Relaxed structures: Fm-3m CaS(100) on Pnma LaAsTe(001)

2 cells of CaS(100) on 1 of LaAsTe(001), with [011] along [010]; the film is strained by +4.1% and −1.8% in the plane and −0.2% along its normal. The learned potential PET-MAD placed the film on the substrate, for up to three pairs of terminations. DFT then relaxed up to 6 Å on each side of the interface, with the rest of the substrate held and the rest of the film rigid, and the same atoms of each slab alone.

The interface (10 As, 14 Ca, 10 La, 14 S and 10 Te atoms), relaxed in r2SCAN+rVV10:
58
Lattice="4.1834 0 0 0 7.8981 0 0 0 57.6" pbc="T T F"
Te 1.048 3.256 6.799
La 3.146 5.448 7.387
As 3.135 0.599 8.021
As 1.047 7.234 8.934
La 1.046 2.127 10.084
Te 3.138 4.531 10.33
La 1.046 6.134 12.147
Te 3.138 0.729 12.2
As 1.046 3.251 13.362
As 3.138 4.647 14.161
Te 1.046 7.169 15.323
La 3.138 1.764 15.376
La 3.138 5.713 17.327
Te 1.046 3.22 17.38
As 3.138 0.698 18.542
As 1.046 7.2 19.341
Te 3.138 4.678 20.503
La 1.046 2.185 20.556
La 1.046 6.134 22.507
Te 3.138 0.729 22.56
As 1.046 3.251 23.722
As 3.138 4.647 24.521
La 3.138 1.764 25.736
Te 1.046 7.169 25.683
Te 1.046 3.296 27.628
La 3.137 5.739 27.722
As 3.137 0.675 28.931
As 1.045 7.216 29.843
La 1.044 2.318 30.694
Te 3.136 4.67 30.873
S 1.042 1.931 33.632
Ca 3.134 7.753 33.831
Ca 3.134 4.037 33.897
S 1.043 5.93 34.007
Ca 1.042 1.953 36.646
S 3.134 0.017 36.659
S 3.134 3.903 36.688
Ca 1.042 5.916 36.71
S 1.042 1.962 39.5
Ca 3.134 3.937 39.5
S 1.042 5.912 39.5
Ca 3.134 7.886 39.5
Ca 1.042 1.962 42.336
S 3.134 3.937 42.336
Ca 1.042 5.912 42.336
S 3.134 7.886 42.336
S 1.042 1.962 45.171
Ca 3.134 3.937 45.171
S 1.042 5.912 45.171
Ca 3.134 7.886 45.171
Ca 1.044 1.963 48.016
S 3.133 3.937 47.981
Ca 1.044 5.912 48.016
S 3.133 7.886 47.981
S 1.044 1.961 50.841
Ca 3.136 3.935 50.758
S 1.044 5.91 50.841
Ca 3.136 7.884 50.758

The strained slab of Fm-3m CaS(100) alone (14 Ca and 14 S atoms), relaxed in r2SCAN+rVV10:
28
Lattice="4.1834 0 0 0 7.8981 0 0 0 30.24" pbc="T T F"
S 1.041 1.963 6.614
S 1.041 5.914 6.613
Ca 3.133 3.937 6.699
Ca 3.134 7.887 6.699
Ca 1.04 1.965 9.44
Ca 1.041 5.914 9.441
S 3.131 3.941 9.474
S 3.131 7.889 9.473
S 1.041 1.966 12.286
Ca 3.132 3.941 12.286
S 1.041 5.915 12.286
Ca 3.132 7.89 12.286
Ca 1.041 1.966 15.121
S 3.132 3.941 15.121
Ca 1.041 5.915 15.121
S 3.132 7.89 15.121
S 1.041 1.966 17.956
Ca 3.132 3.941 17.956
S 1.041 5.915 17.956
Ca 3.132 7.89 17.956
Ca 1.042 1.966 20.802
S 3.131 3.941 20.766
Ca 1.042 5.915 20.802
S 3.131 7.89 20.766
Ca 3.134 3.938 23.544
Ca 3.134 7.888 23.544
S 1.042 1.965 23.627
S 1.042 5.914 23.627
